Relaxed surfaces of Pd6Te (R-3m)

Miller indices refer to the conventional cell with roughly a = 4.5 Å, c = 19.4 Å. A slab's termination, or an adsorbate's site, needn't be the most stable one. Unless it was free, the lattice is the bulk crystal's, which may come from another functional.

A (11-20) slab (24 Pd and 4 Te atoms), relaxed in RPBE:
28
Lattice="7.0138 0 0 -2.9687 7.3248 0 0 0 21.1247" pbc="T T F"
Te 0 0 7.028
Pd 2.503 0.98 7.194
Pd 0.776 3.186 7.15
Pd 3.27 4.138 7.15
Pd 1.542 6.345 7.194
Pd 5.164 2.071 7.322
Pd -1.119 5.253 7.322
Pd 0.328 1.506 9.336
Pd 3.717 5.819 9.336
Pd 2.965 2.593 9.381
Pd 1.08 4.732 9.381
Te -1.484 3.662 9.463
Pd 4.726 0.488 9.555
Pd -0.681 6.837 9.555
Pd 0.804 3.175 11.569
Pd 3.241 4.15 11.569
Te 0 0 11.662
Pd 2.564 1.07 11.744
Pd 1.481 6.255 11.744
Pd 5.202 2.157 11.789
Pd -1.157 5.168 11.789
Pd 0.365 1.591 13.803
Pd 3.68 5.734 13.803
Pd 3.026 2.683 13.931
Pd 1.019 4.642 13.931
Pd 4.754 0.476 13.974
Pd -0.709 6.849 13.974
Te -1.484 3.662 14.097

A (11-20) slab with O added as an adsorbate (1 O, 24 Pd and 4 Te atoms), relaxed in RPBE with the first 14 atoms held:
29
Lattice="7.0138 0 0 -2.9687 7.3248 0 0 0 21.1247" pbc="T T F"
Te 0 0 5.778
Pd 2.503 0.98 5.944
Pd 0.776 3.186 5.9
Pd 3.27 4.138 5.9
Pd 1.542 6.345 5.944
Pd 5.164 2.071 6.072
Pd -1.119 5.253 6.072
Pd 0.328 1.506 8.086
Pd 2.965 2.593 8.131
Pd 1.08 4.732 8.131
Pd 3.717 5.819 8.086
Te -1.484 3.662 8.213
Pd 4.726 0.488 8.305
Pd -0.681 6.837 8.305
Pd 1.212 3.157 10.331
Pd 3.715 4.043 10.335
Te -2.531 7.202 10.376
Pd 2.972 1.017 10.476
Pd 1.901 6.201 10.468
Pd 5.662 2.004 10.594
Pd -0.711 5.111 10.662
Pd 0.926 1.501 12.497
Pd 3.618 2.492 12.682
Pd 1.623 4.531 12.723
Pd 4.309 5.579 12.663
Pd -0.138 6.829 12.763
Pd 5.367 0.326 12.865
Te -0.91 3.495 12.873
O 2.66 5.915 13.86

A (11-20) slab with O added as an adsorbate (1 O, 24 Pd and 4 Te atoms), relaxed in RPBE with the first 14 atoms held:
29
Lattice="7.0138 0 0 -2.9687 7.3248 0 0 0 21.1247" pbc="T T F"
Te 0 0 5.778
Pd 2.503 0.98 5.944
Pd 0.776 3.186 5.9
Pd 3.27 4.138 5.9
Pd 1.542 6.345 5.944
Pd 5.164 2.071 6.072
Pd -1.119 5.253 6.072
Pd 0.328 1.506 8.086
Pd 2.965 2.593 8.131
Pd 1.08 4.732 8.131
Pd 3.717 5.819 8.086
Te -1.484 3.662 8.213
Pd 4.726 0.488 8.305
Pd -0.681 6.837 8.305
Pd 3.697 4.063 10.291
Pd 1.209 3.155 10.357
Te -2.526 7.253 10.403
Pd 2.943 1.007 10.497
Pd 1.918 6.212 10.464
Pd 5.627 2.019 10.583
Pd -0.709 5.099 10.673
Pd 4.128 5.657 12.535
Pd 0.756 1.567 12.553
Pd 3.373 2.639 12.656
Pd 1.423 4.616 12.719
Pd 5.239 0.434 12.874
Te -1.148 3.503 12.876
Pd -0.329 6.956 12.873
O 1.312 6.291 13.875

A (11-20) slab (24 Pd and 4 Te atoms), relaxed in RPBE with the first 14 atoms held:
28
Lattice="7.0138 0 0 -2.9687 7.3248 0 0 0 21.1247" pbc="T T F"
Te 0 0 5.778
Pd 2.503 0.98 5.944
Pd 0.776 3.186 5.9
Pd 3.27 4.138 5.9
Pd 1.542 6.345 5.944
Pd 5.164 2.071 6.072
Pd -1.119 5.253 6.072
Pd 0.328 1.506 8.086
Pd 2.965 2.593 8.131
Pd 1.08 4.732 8.131
Pd 3.717 5.819 8.086
Te -1.484 3.662 8.213
Pd 4.726 0.488 8.305
Pd -0.681 6.837 8.305
Pd 1.158 3.117 10.302
Pd 3.622 4.069 10.315
Te -2.592 7.262 10.395
Pd 2.922 1.018 10.511
Pd 5.58 2.053 10.54
Pd 1.859 6.211 10.48
Pd -0.755 5.086 10.57
Pd 0.787 1.527 12.54
Pd 4.095 5.672 12.532
Pd 3.464 2.622 12.683
Pd 1.455 4.582 12.667
Pd -0.289 6.777 12.738
Pd 5.172 0.399 12.75
Te -1.048 3.592 12.842
